Relaxed structures from a DFT study of interstitial Ta in SiC (P63mc)

They can include metastable forms and reference structures, such as a clean host or a free molecule. Learned potentials proposed many of the starting structures, and made any amorphous part.

A periodic cell (C200Si200Ta, charge +2, net moment 1 μB), relaxed in DD-r2SCAN (15.1% exact exchange):
401
Lattice="15.3472 0 0 -7.6736 13.291 0 0 0 20.0951" pbc="T T T"
C 9.208 5.209 1.833
C 10.752 7.937 1.812
C -2.949 10.703 1.791
C 6.045 10.687 1.833
C 9.18 10.661 1.812
C 3.072 -0.001 1.879
C 6.147 0.008 1.875
C 9.207 0 1.877
C 12.265 0.01 1.875
C 15.341 0.003 1.88
C 7.67 2.643 1.876
C 10.744 2.643 1.875
C 1.534 2.658 1.882
C 4.605 2.658 1.881
C 13.81 2.658 1.88
C -0.001 5.317 1.882
C 3.069 5.317 1.883
C 6.141 5.315 1.884
C 12.277 5.311 1.88
C -1.534 7.978 1.879
C 1.534 7.976 1.881
C 4.603 7.978 1.884
C 7.675 7.976 1.882
C 0.011 10.637 1.875
C 3.054 10.638 1.876
Si -4.454 9.834 2.01
Si 9.195 6.888 2.394
Si 7.492 9.836 2.394
Si -0.002 1.781 2.512
Si 3.069 1.78 2.512
Si 6.138 1.77 2.51
Si 9.207 1.764 2.511
Si 12.276 1.772 2.51
Si -1.529 4.426 2.512
Si 1.534 4.431 2.512
Si 4.597 4.427 2.513
Si 7.648 4.39 2.513
Si 10.767 4.39 2.512
Si -3.047 7.075 2.51
Si 0.006 7.086 2.512
Si 3.063 7.085 2.513
Si 6.119 7.078 2.523
Si -1.497 9.745 2.51
Si 1.532 9.748 2.51
Si 4.556 9.746 2.513
Si -6.14 12.432 2.51
Si -3.052 12.44 2.51
Si 0.004 12.408 2.51
Si 3.062 12.409 2.511
Si 6.115 12.447 2.512
Ta 9.379 8.96 3.422
C -0.002 1.778 4.401
C 3.069 1.774 4.401
C 6.137 1.769 4.401
C 9.207 1.769 4.401
C 12.276 1.772 4.4
C -1.532 4.426 4.401
C 1.534 4.431 4.402
C 4.6 4.426 4.402
C 7.672 4.423 4.401
C 10.746 4.419 4.4
C -3.052 7.072 4.404
C 0.001 7.088 4.401
C 3.063 7.088 4.402
C 6.112 7.074 4.408
C 1.531 9.747 4.401
C 4.596 9.75 4.401
C -1.54 9.75 4.401
C -6.145 12.429 4.404
C -3.069 12.4 4.401
C -0.001 12.405 4.4
C 3.066 12.406 4.401
C 6.13 12.414 4.4
C 9.182 7.041 4.457
C 7.618 9.749 4.457
C -4.577 9.763 4.669
Si 3.079 0.014 5.032
Si 6.145 0.002 5.03
Si 9.206 -0.001 5.027
Si 12.266 0.006 5.03
Si 15.33 0.019 5.033
Si 7.672 2.647 5.029
Si 10.742 2.646 5.03
Si 1.534 2.661 5.027
Si 4.603 2.657 5.027
Si 13.81 2.658 5.027
Si 0.002 5.315 5.027
Si 3.066 5.315 5.027
Si 6.129 5.298 5.033
Si 9.21 5.275 5.047
Si 12.286 5.293 5.033
Si -1.519 7.977 5.032
Si 1.532 7.976 5.027
Si 4.583 7.976 5.033
Si 0.004 10.638 5.03
Si 3.058 10.638 5.029
Si 6.104 10.656 5.047
Si 7.591 7.928 5.11
Si -3.031 10.656 5.094
Si -4.507 7.91 5.164
Si -6.146 10.751 5.164
C 3.07 0 6.912
C 6.139 0 6.912
C 9.206 0 6.909
C 12.274 0.001 6.91
C 15.341 0.003 6.913
C -1.536 2.658 6.908
C 1.534 2.658 6.908
C 4.603 2.658 6.908
C 7.672 2.656 6.909
C 10.742 2.655 6.91
C -0.001 5.317 6.908
C 3.069 5.317 6.908
C 6.139 5.314 6.911
C 9.209 5.307 6.922
C 12.277 5.311 6.913
C -1.536 7.976 6.912
C 1.533 7.975 6.908
C 4.601 7.977 6.911
C 0 10.634 6.912
C 3.066 10.634 6.909
C 6.131 10.639 6.922
C 10.751 7.95 6.989
C 7.666 7.971 6.951
C -3.051 10.644 6.959
C 9.19 10.653 6.989
Si 1.533 0.89 7.544
Si 4.607 0.889 7.544
Si 7.674 0.886 7.542
Si 10.74 0.885 7.542
Si 13.806 0.891 7.544
Si -0.001 3.544 7.54
Si 3.068 3.545 7.54
Si 6.137 3.54 7.543
Si 9.207 3.532 7.549
Si 12.278 3.538 7.544
Si -1.533 6.2 7.544
Si 1.534 6.202 7.54
Si 4.601 6.201 7.542
Si 0.003 8.862 7.544
Si 3.064 8.862 7.543
Si 1.534 11.52 7.542
Si 4.592 11.525 7.549
Si 7.671 6.186 7.561
Si 10.746 6.171 7.58
Si -3.051 8.866 7.577
Si 6.122 8.868 7.561
Si 9.204 8.859 7.575
Si -4.591 11.533 7.577
Si -1.52 11.528 7.566
Si 7.647 11.538 7.58
C 1.533 0.886 9.43
C 4.604 0.886 9.43
C 7.673 0.887 9.428
C 10.741 0.886 9.428
C 13.81 0.888 9.429
C -0.001 3.544 9.426
C 3.069 3.545 9.426
C 6.138 3.544 9.428
C 9.207 3.541 9.432
C 12.277 3.542 9.429
C -1.536 6.202 9.43
C 1.534 6.203 9.426
C 4.604 6.203 9.428
C 7.673 6.198 9.439
C 0 8.861 9.43
C 3.068 8.861 9.428
C 6.135 8.864 9.439
C 9.207 8.86 9.447
C -1.528 11.523 9.444
C 1.534 11.519 9.428
C 4.6 11.521 9.432
C 10.742 6.192 9.452
C -3.066 8.862 9.45
C -4.602 11.523 9.45
C 7.663 11.525 9.452
Si 1.534 2.66 10.05
Si 0.001 5.316 10.05
Si 3.068 5.316 10.049
Si -0.004 0.007 10.06
Si 3.069 0.006 10.059
Si 6.14 0.004 10.056
Si 9.207 0 10.05
Si 12.275 0.002 10.052
Si -1.535 2.659 10.051
Si 4.602 2.659 10.05
Si 7.672 2.657 10.052
Si 10.743 2.656 10.052
Si -3.066 5.31 10.06
Si 6.135 5.313 10.054
Si 9.206 5.308 10.064
Si -4.603 7.971 10.064
Si -1.53 7.972 10.059
Si 1.534 7.974 10.05
Si 4.599 7.974 10.054
Si 7.669 7.973 10.061
Si -6.142 10.637 10.064
Si -3.064 10.637 10.065
Si 0.004 10.633 10.056
Si 3.066 10.633 10.052
Si 6.13 10.636 10.064
C -0.001 0.004 11.937
C 3.069 0.004 11.936
C 6.139 0.003 11.935
C 9.208 0.001 11.931
C 12.277 0.001 11.932
C -1.534 2.659 11.931
C 1.534 2.66 11.931
C 4.603 2.66 11.931
C 7.673 2.659 11.932
C 10.743 2.658 11.932
C -3.067 5.315 11.937
C 0.001 5.316 11.931
C 3.069 5.317 11.931
C 6.137 5.316 11.934
C 9.206 5.314 11.939
C -4.604 7.974 11.94
C -1.532 7.973 11.936
C 1.535 7.974 11.931
C 4.602 7.974 11.934
C 7.671 7.974 11.938
C -6.14 10.634 11.94
C -3.068 10.634 11.94
C 0.002 10.632 11.935
C 3.069 10.633 11.932
C 6.135 10.633 11.939
Si 0 1.776 12.561
Si 3.069 1.776 12.56
Si 6.137 1.775 12.559
Si 9.208 1.772 12.558
Si 12.278 1.773 12.559
Si -1.532 4.43 12.561
Si 1.535 4.431 12.559
Si 4.602 4.431 12.56
Si 7.671 4.429 12.561
Si 10.744 4.429 12.561
Si -3.067 7.087 12.561
Si 0.003 7.087 12.56
Si 3.068 7.087 12.56
Si 6.135 7.087 12.561
Si 9.207 7.087 12.562
Si -4.604 9.748 12.562
Si -1.532 9.746 12.561
Si 1.536 9.745 12.559
Si 4.601 9.746 12.561
Si 7.671 9.747 12.562
Si -6.14 12.409 12.561
Si -3.069 12.409 12.561
Si 0.001 12.406 12.558
Si 3.069 12.405 12.558
Si 6.137 12.407 12.561
C 0.001 1.776 14.449
C 3.069 1.776 14.448
C 6.137 1.776 14.445
C 9.208 1.773 14.447
C 12.279 1.774 14.447
C -1.532 4.43 14.449
C 1.535 4.431 14.449
C 4.603 4.431 14.449
C 7.671 4.43 14.449
C 10.744 4.43 14.449
C -3.067 7.088 14.448
C 0.003 7.087 14.448
C 3.069 7.088 14.449
C 6.136 7.088 14.449
C 9.207 7.088 14.449
C -4.604 9.748 14.449
C -1.533 9.746 14.447
C 1.536 9.745 14.445
C 4.602 9.746 14.449
C 7.672 9.747 14.449
C -6.139 12.408 14.448
C -3.069 12.408 14.447
C 0 12.406 14.446
C 3.069 12.405 14.447
C 6.139 12.407 14.449
Si -0.001 0.005 15.062
Si 3.07 0.005 15.061
Si 6.14 0.005 15.059
Si 9.208 0.001 15.063
Si 12.277 0.002 15.063
Si -1.534 2.659 15.066
Si 1.535 2.661 15.068
Si 4.604 2.661 15.067
Si 7.672 2.658 15.063
Si 10.744 2.657 15.063
Si -3.066 5.314 15.062
Si 0.002 5.316 15.068
Si 3.069 5.317 15.068
Si 6.137 5.316 15.066
Si 9.207 5.314 15.061
Si -4.603 7.974 15.058
Si -1.531 7.973 15.061
Si 1.536 7.974 15.067
Si 4.602 7.974 15.066
Si 7.671 7.974 15.06
Si -6.14 10.635 15.058
Si -3.067 10.635 15.057
Si 0.004 10.632 15.059
Si 3.068 10.632 15.063
Si 6.136 10.634 15.061
C -0.001 0.006 16.946
C 3.07 0.007 16.946
C 6.141 0.008 16.941
C 9.209 0.001 16.948
C 12.277 0.004 16.947
C 7.671 2.658 16.947
C 10.745 2.657 16.947
C -3.065 5.314 16.946
C 9.206 5.313 16.947
C -4.602 7.973 16.944
C -1.529 7.973 16.946
C 7.67 7.974 16.946
C -6.14 10.636 16.944
C -3.063 10.637 16.943
C 0.007 10.631 16.941
C 3.068 10.632 16.947
C 6.134 10.634 16.947
C -1.534 2.659 16.952
C 1.535 2.661 16.954
C 4.604 2.661 16.953
C 0.002 5.317 16.954
C 3.07 5.317 16.955
C 6.137 5.317 16.953
C 1.536 7.974 16.953
C 4.603 7.974 16.953
Si 9.206 8.86 17.549
Si -1.518 11.529 17.547
Si 1.535 0.89 17.574
Si 4.606 0.89 17.572
Si 7.675 0.888 17.571
Si 10.742 0.886 17.572
Si 13.811 0.889 17.574
Si 0.001 3.545 17.579
Si 3.069 3.546 17.579
Si 6.139 3.544 17.576
Si 9.208 3.535 17.562
Si 12.279 3.543 17.574
Si -1.532 6.201 17.574
Si 1.535 6.203 17.579
Si 4.603 6.202 17.578
Si 7.671 6.2 17.566
Si 10.747 6.193 17.554
Si -3.061 8.86 17.551
Si 0.003 8.862 17.572
Si 3.069 8.862 17.576
Si 6.135 8.861 17.566
Si -4.601 11.528 17.551
Si 1.537 11.521 17.571
Si 4.596 11.524 17.562
Si 7.667 11.528 17.554
C 10.745 6.186 19.445
C -3.06 8.864 19.445
C 9.205 8.859 19.444
C -4.597 11.526 19.445
C -1.5 11.54 19.429
C 7.66 11.529 19.445
C 1.535 0.887 19.469
C 4.607 0.888 19.467
C 7.677 0.888 19.464
C 10.741 0.886 19.464
C 13.81 0.888 19.469
C 0 3.545 19.472
C 3.07 3.545 19.472
C 6.14 3.545 19.471
C 9.208 3.527 19.452
C 12.278 3.542 19.469
C -1.535 6.203 19.469
C 1.535 6.203 19.472
C 4.605 6.204 19.473
C 7.675 6.2 19.467
C 0.002 8.863 19.467
C 3.07 8.862 19.471
C 6.137 8.864 19.467
C 1.538 11.522 19.464
C 4.588 11.528 19.452
Si 9.209 5.286 20.034
Si 10.745 7.959 20.011
Si 6.113 10.65 20.034
Si 9.195 10.644 20.011
Si -3.018 10.663 19.987
Si -0.003 0.009 20.082
Si 3.072 0.008 20.08
Si 6.146 0.01 20.08
Si 9.209 0.001 20.085
Si 12.273 0.006 20.082
Si -1.534 2.659 20.089
Si 1.535 2.661 20.09
Si 4.603 2.66 20.089
Si 7.671 2.653 20.083
Si 10.745 2.652 20.082
Si -3.064 5.31 20.082
Si 0.002 5.316 20.09
Si 3.068 5.316 20.091
Si 6.135 5.313 20.088
Si -1.527 7.973 20.08
Si 1.536 7.974 20.089
Si 4.599 7.973 20.088
Si 7.673 7.975 20.056
Si 0.012 10.635 20.08
Si 3.063 10.635 20.083

A periodic cell (C200Si200Ta, charge +1), relaxed in DD-r2SCAN (15.1% exact exchange):
401
Lattice="15.3472 0 0 -7.6736 13.291 0 0 0 20.0951" pbc="T T T"
C 3.067 -0.001 1.877
C -1.533 2.657 1.876
C 1.534 2.659 1.876
C 4.596 2.659 1.871
C 7.666 2.654 1.871
C 10.742 2.655 1.874
C -3.069 5.317 1.876
C 0 5.317 1.881
C 3.066 5.317 1.881
C 6.132 5.318 1.874
C 9.205 5.317 1.874
C -4.604 7.977 1.876
C -1.535 7.975 1.881
C 1.533 7.974 1.883
C 4.601 7.974 1.882
C 7.668 7.977 1.875
C -3.069 10.633 1.876
C -0.002 10.631 1.881
C 3.067 10.631 1.882
C 6.136 10.632 1.881
C 9.204 10.634 1.876
C -1.538 13.284 1.871
C 1.532 13.285 1.874
C 4.603 13.285 1.875
C 7.672 13.288 1.876
Si 0.005 1.767 2.494
Si 3.066 1.77 2.501
Si 6.123 1.763 2.481
Si 9.203 1.764 2.485
Si 12.281 1.765 2.488
Si -1.533 4.43 2.499
Si 1.533 4.43 2.506
Si 4.599 4.429 2.503
Si 7.664 4.43 2.485
Si 10.743 4.431 2.488
Si -3.069 7.09 2.499
Si -0.001 7.089 2.509
Si 3.067 7.088 2.509
Si 6.135 7.089 2.505
Si 9.203 7.095 2.488
Si -1.536 9.747 2.506
Si 1.533 9.746 2.509
Si 4.602 9.746 2.509
Si 7.671 9.748 2.505
Si -4.606 9.754 2.494
Si -6.141 12.404 2.503
Si -3.073 12.403 2.501
Si -0.004 12.402 2.503
Si 3.067 12.402 2.505
Si 6.138 12.403 2.505
C 0.012 1.763 4.382
C 3.064 1.769 4.393
C 6.106 1.754 4.363
C 9.198 1.764 4.374
C 12.287 1.763 4.376
C -1.533 4.427 4.395
C 1.533 4.428 4.399
C 4.599 4.427 4.396
C 7.661 4.426 4.374
C 10.744 4.432 4.378
C -3.072 7.092 4.395
C -0.003 7.087 4.403
C 3.067 7.087 4.401
C 6.137 7.087 4.399
C 9.204 7.101 4.376
C -1.538 9.746 4.399
C 1.532 9.746 4.401
C 4.602 9.746 4.401
C 7.671 9.748 4.397
C -4.606 9.762 4.382
C -6.14 12.405 4.394
C -3.076 12.402 4.393
C -0.006 12.402 4.396
C 3.067 12.404 4.399
C 6.138 12.403 4.397
Si 7.628 2.632 4.932
Si -1.515 2.643 4.97
Si 10.749 2.648 4.96
Si 1.537 2.656 5.014
Si 4.59 2.655 5.011
Si -3.07 5.317 4.996
Si 0.003 5.316 5.02
Si 3.066 5.316 5.02
Si 6.13 5.315 5.012
Si 9.202 5.327 4.96
Si -4.608 8 4.97
Si -1.534 7.978 5.02
Si 1.534 7.974 5.022
Si 4.601 7.974 5.021
Si 7.668 7.979 5.014
Si -3.07 10.637 5.014
Si -0.002 10.631 5.02
Si 3.067 10.631 5.021
Si 6.136 10.632 5.02
Si 9.204 10.638 5.013
Si -4.608 13.289 5.015
Si -1.545 13.281 5.011
Si 1.528 13.284 5.012
Si 4.605 13.285 5.014
Si 7.675 13.285 5.013
C 7.548 2.586 6.829
C 10.745 2.614 6.836
C 9.171 5.341 6.836
C 3.067 -0.001 6.901
C -1.447 2.603 6.86
C 1.546 2.653 6.901
C 4.586 2.652 6.898
C -3.052 5.327 6.899
C 0.004 5.314 6.909
C 3.067 5.314 6.905
C 6.127 5.311 6.903
C -1.535 7.98 6.909
C 1.534 7.975 6.907
C 4.602 7.974 6.906
C 7.671 7.98 6.904
C -4.608 8.079 6.86
C -6.144 10.646 6.9
C -3.069 10.646 6.901
C -0.003 10.632 6.905
C 3.068 10.632 6.906
C 6.138 10.633 6.905
C -7.664 13.281 6.9
C -1.55 13.279 6.898
C 1.524 13.284 6.903
C 4.607 13.287 6.904
Si 9.046 3.451 7.129
Si 12.46 3.461 7.44
Si 10.762 6.403 7.44
Si 7.65 0.846 7.537
Si 13.831 0.847 7.539
Si 1.538 0.882 7.536
Si 4.596 0.882 7.534
Si 10.736 0.862 7.53
Si 0.042 3.545 7.541
Si 3.067 3.543 7.535
Si 6.092 3.544 7.537
Si -1.518 6.213 7.548
Si 1.54 6.205 7.538
Si 4.595 6.204 7.536
Si 7.649 6.209 7.53
Si -3.049 8.897 7.541
Si 0.005 8.865 7.538
Si 3.069 8.861 7.537
Si 6.133 8.864 7.536
Si 9.183 8.897 7.539
Si -4.606 11.525 7.536
Si -1.538 11.518 7.535
Si 1.531 11.511 7.536
Si 4.604 11.512 7.536
Si 7.673 11.519 7.535
Ta 10.638 4.37 8.413
C 1.538 0.885 9.426
C 4.602 0.885 9.425
C 7.665 0.885 9.425
C 10.747 0.866 9.42
C 13.823 0.879 9.426
C 0.014 3.54 9.429
C 3.072 3.544 9.425
C 6.133 3.538 9.425
C -1.501 6.222 9.432
C 1.544 6.204 9.427
C 4.603 6.203 9.425
C 7.658 6.217 9.42
C -3.066 8.876 9.429
C 0.006 8.868 9.427
C 3.071 8.862 9.426
C 6.137 8.864 9.425
C 9.207 8.874 9.426
C -4.604 11.522 9.426
C -1.534 11.522 9.425
C 1.534 11.519 9.425
C 4.606 11.516 9.425
C 7.674 11.52 9.425
C 12.358 3.544 9.517
C 10.782 6.273 9.517
C 9.162 3.518 9.671
Si 3.073 5.316 10.05
Si 1.538 7.977 10.05
Si 4.604 7.976 10.049
Si 0.001 10.637 10.05
Si 3.07 10.633 10.049
Si 6.14 10.634 10.049
Si 3.07 0.001 10.051
Si -1.503 2.641 10.08
Si 7.643 2.641 10.107
Si 10.732 2.57 10.145
Si 1.546 2.654 10.054
Si 4.599 2.654 10.052
Si 0.021 5.315 10.055
Si 6.13 5.312 10.051
Si -2.984 5.366 10.134
Si 9.126 5.352 10.145
Si -4.603 8.011 10.08
Si -1.526 7.994 10.055
Si 7.67 7.99 10.052
Si -6.139 10.643 10.053
Si -3.068 10.645 10.054
Si -7.665 13.286 10.053
Si -1.541 13.289 10.052
Si 1.526 13.286 10.051
Si 4.615 13.281 10.052
C 0.004 0 11.935
C 3.071 0.001 11.934
C 6.137 0.001 11.936
C 9.208 0.002 11.934
C 12.283 -0.001 11.935
C 1.54 2.657 11.936
C 4.604 2.657 11.936
C 0.005 5.315 11.936
C 3.072 5.316 11.932
C 6.14 5.315 11.934
C -1.533 7.98 11.936
C 1.536 7.976 11.932
C 4.606 7.975 11.931
C 7.675 7.98 11.935
C -6.137 10.637 11.935
C -3.068 10.638 11.936
C 0.001 10.636 11.932
C 3.07 10.634 11.931
C 6.14 10.634 11.932
C 7.655 2.648 11.978
C 10.76 2.642 11.993
C -1.518 2.651 11.956
C -3.057 5.324 11.98
C 9.203 5.34 11.993
C -4.602 7.993 11.956
Si 0.013 1.767 12.575
Si 3.071 1.772 12.565
Si 6.128 1.766 12.585
Si 9.2 1.765 12.588
Si 12.299 1.761 12.592
Si -1.518 4.424 12.584
Si 1.54 4.429 12.565
Si 4.604 4.429 12.564
Si 7.663 4.427 12.588
Si 10.746 4.433 12.585
Si -3.067 7.107 12.584
Si 0.003 7.091 12.564
Si 3.071 7.089 12.561
Si 6.14 7.09 12.563
Si 9.209 7.113 12.592
Si 1.536 9.748 12.561
Si 4.605 9.748 12.561
Si -4.602 9.761 12.575
Si -1.533 9.753 12.565
Si 7.674 9.752 12.564
Si -6.136 12.407 12.565
Si -3.069 12.407 12.565
Si -0.001 12.406 12.564
Si 3.071 12.405 12.563
Si 6.143 12.403 12.564
C 3.07 7.089 14.45
C 1.535 9.748 14.45
C 4.605 9.748 14.449
C 0.006 1.77 14.46
C 3.07 1.772 14.453
C 6.133 1.769 14.466
C 9.207 1.77 14.468
C 12.287 1.768 14.471
C -1.529 4.429 14.465
C 1.537 4.43 14.453
C 4.605 4.43 14.453
C 7.671 4.431 14.468
C 10.745 4.432 14.466
C -3.068 7.095 14.465
C 0.001 7.089 14.452
C 6.14 7.09 14.452
C 9.209 7.099 14.471
C -1.534 9.749 14.453
C 7.674 9.749 14.452
C -4.603 9.753 14.46
C -6.138 12.406 14.453
C -3.069 12.406 14.453
C 0 12.406 14.453
C 3.071 12.406 14.452
C 6.141 12.405 14.452
Si 0.002 -0.001 15.076
Si 3.07 0.001 15.074
Si -1.527 2.656 15.084
Si 1.538 2.658 15.076
Si 4.602 2.659 15.078
Si 7.67 2.656 15.083
Si 10.746 2.656 15.081
Si -3.066 5.319 15.081
Si 0.005 5.318 15.078
Si 3.071 5.318 15.072
Si 6.136 5.319 15.078
Si 9.208 5.321 15.081
Si -4.603 7.983 15.084
Si -1.532 7.979 15.078
Si 1.536 7.976 15.072
Si 4.604 7.976 15.071
Si 7.671 7.98 15.079
Si -6.139 10.636 15.076
Si -3.068 10.636 15.076
Si 0.001 10.634 15.072
Si 3.07 10.633 15.071
Si 6.139 10.633 15.072
Si -1.536 13.289 15.078
Si 1.535 13.288 15.078
Si 4.607 13.287 15.079
C 0 -0.001 16.957
C 3.069 0 16.955
C -1.532 2.658 16.963
C 1.535 2.659 16.957
C 4.602 2.659 16.958
C 7.672 2.658 16.961
C 10.744 2.658 16.961
C -3.068 5.318 16.961
C 0.002 5.318 16.958
C 3.069 5.318 16.955
C 6.137 5.318 16.958
C 9.208 5.318 16.961
C -4.603 7.977 16.963
C -1.533 7.976 16.958
C 1.535 7.975 16.955
C 4.603 7.975 16.954
C 7.671 7.977 16.959
C -6.14 10.634 16.957
C -3.069 10.634 16.957
C 0.001 10.632 16.955
C 3.069 10.632 16.954
C 6.138 10.633 16.955
C -1.535 13.289 16.958
C 1.535 13.289 16.958
C 4.604 13.288 16.959
Si 1.535 0.886 17.583
Si 4.603 0.886 17.582
Si 7.673 0.884 17.583
Si 10.743 0.884 17.584
Si 13.813 0.885 17.585
Si 0.002 3.546 17.585
Si 3.068 3.547 17.583
Si 6.137 3.545 17.583
Si 9.208 3.544 17.584
Si 12.279 3.545 17.585
Si -1.533 6.204 17.584
Si 1.536 6.204 17.584
Si 4.602 6.204 17.583
Si 7.671 6.204 17.584
Si 10.744 6.204 17.585
Si -3.068 8.862 17.585
Si 0.002 8.861 17.584
Si 3.069 8.861 17.582
Si 6.136 8.862 17.583
Si 9.207 8.862 17.585
Si -4.604 11.519 17.583
Si -1.534 11.517 17.583
Si 1.535 11.517 17.583
Si 4.603 11.517 17.583
Si 7.672 11.518 17.583
C 1.533 0.886 19.471
C 4.603 0.886 19.47
C 7.672 0.883 19.47
C 10.742 0.884 19.472
C 13.811 0.885 19.473
C 0 3.546 19.473
C 3.067 3.547 19.47
C 6.136 3.545 19.47
C 9.207 3.544 19.471
C 12.278 3.544 19.473
C -1.534 6.203 19.473
C 1.534 6.204 19.473
C 4.601 6.204 19.471
C 7.671 6.203 19.472
C 10.743 6.203 19.473
C -3.068 8.861 19.473
C 0 8.86 19.473
C 3.068 8.86 19.473
C 6.135 8.861 19.472
C 9.206 8.861 19.473
C -4.605 11.518 19.471
C -1.534 11.516 19.47
C 1.534 11.516 19.471
C 4.602 11.516 19.472
C 7.671 11.518 19.471
Si 3.068 0 20.088
Si -1.534 2.658 20.087
Si 1.535 2.659 20.088
Si 4.6 2.659 20.084
Si 7.67 2.656 20.083
Si 10.742 2.657 20.084
Si -3.068 5.317 20.087
Si 0.001 5.317 20.091
Si 3.067 5.317 20.091
Si 6.134 5.318 20.086
Si 9.206 5.317 20.084
Si -4.604 7.976 20.087
Si -1.534 7.975 20.091
Si 1.534 7.975 20.093
Si 4.601 7.975 20.092
Si 7.669 7.976 20.087
Si -3.069 10.633 20.088
Si 0 10.631 20.091
Si 3.068 10.631 20.092
Si 6.137 10.632 20.091
Si 9.206 10.633 20.088
Si -1.536 13.287 20.084
Si 1.533 13.287 20.086
Si 4.603 13.287 20.087
Si 7.672 13.289 20.088
